Relaxed crystal structures

YbZrS3 (R-3), relaxed in r2SCAN+rVV10:
{"group": "R-3", "cell": {"a": 6.608, "c": 18.243}, "sites": [["Yb", "6c", 0, 0, 0.3526], ["Zr", "6c", 0, 0, 0.1581], ["S", "18f", 0.3201, 0.0278, 0.2482]]}

CaZrS3 (R-3), relaxed in r2SCAN+rVV10:
{"group": "R-3", "cell": {"a": 6.666, "c": 18.456}, "sites": [["Ca", "6c", 0, 0, 0.3568], ["Zr", "6c", 0, 0, 0.1574], ["S", "18f", 0.3207, 0.0376, 0.247]]}

CaZrS3 (C2/m), relaxed in r2SCAN+rVV10:
{"group": "C2/m", "cell": {"a": 6.503, "b": 11.649, "c": 6.654, "beta": 107.57}, "sites": [["Zr", "4g", 0, 0.1628, 0], ["Ca", "4h", 0, 0.3442, 0.5], ["S", "4i", 0.2136, 0, 0.2329], ["S", "8j", 0.2481, 0.3157, 0.2288]]}

MgZrS3 (C2/m), relaxed in r2SCAN+rVV10:
{"group": "C2/m", "cell": {"a": 6.303, "b": 11.363, "c": 6.292, "beta": 108.96}, "sites": [["Zr", "4g", 0, 0.1613, 0], ["Mg", "4h", 0, 0.3402, 0.5], ["S", "4i", 0.2431, 0, 0.2456], ["S", "8j", 0.2531, 0.3175, 0.2493]]}

ZrSnS3 (R-3), relaxed in r2SCAN+rVV10:
{"group": "R-3", "cell": {"a": 6.626, "c": 19.111}, "sites": [["Sn", "6c", 0, 0, 0.3583], ["Zr", "6c", 0, 0, 0.1558], ["S", "18f", 0.3185, 0.0312, 0.244]]}

HfZr2S6 (P-31m), relaxed in r2SCAN+rVV10:
{"group": "P-31m", "cell": {"a": 6.339, "c": 5.86}, "sites": [["Hf", "1a", 0, 0, 0], ["Zr", "2c", "1/3", "2/3", 0], ["S", "6k", 0.3303, 0, 0.2457]]}

Sc2Zr3S9 (R-3m), relaxed in r2SCAN+rVV10:
{"group": "R-3m", "cell": {"a": 11.062, "c": 17.707}, "sites": [["Sc", "3a", 0, 0, 0], ["Sc", "3b", 0, 0, 0.5], ["Sc", "6c", 0, 0, 0.3135], ["Zr", "18f", 0.3257, 0, 0], ["S", "18h", 0.1114, 0.8886, 0.0817], ["S", "18h", 0.4402, 0.5598, 0.0777], ["S", "18h", 0.7831, 0.2169, 0.084]]}

ThZr3S8 (P-3m1), relaxed in r2SCAN+D4:
{"group": "P-3m1", "cell": {"a": 7.647, "c": 5.907}, "sites": [["Th", "1a", 0, 0, 0], ["Zr", "3e", 0.5, 0, 0], ["S", "2d", "1/3", "2/3", 0.2355], ["S", "6i", 0.8226, 0.1774, 0.2414]]}

Lu2Zr3S9 (R-3m), relaxed in r2SCAN+rVV10:
{"group": "R-3m", "cell": {"a": 11.232, "c": 18.007}, "sites": [["Lu", "3a", 0, 0, 0], ["Lu", "3b", 0, 0, 0.5], ["Lu", "6c", 0, 0, 0.3073], ["Zr", "18f", 0.325, 0, 0], ["S", "18h", 0.1143, 0.8857, 0.0812], ["S", "18h", 0.4413, 0.5587, 0.0742], ["S", "18h", 0.7884, 0.2116, 0.0844]]}
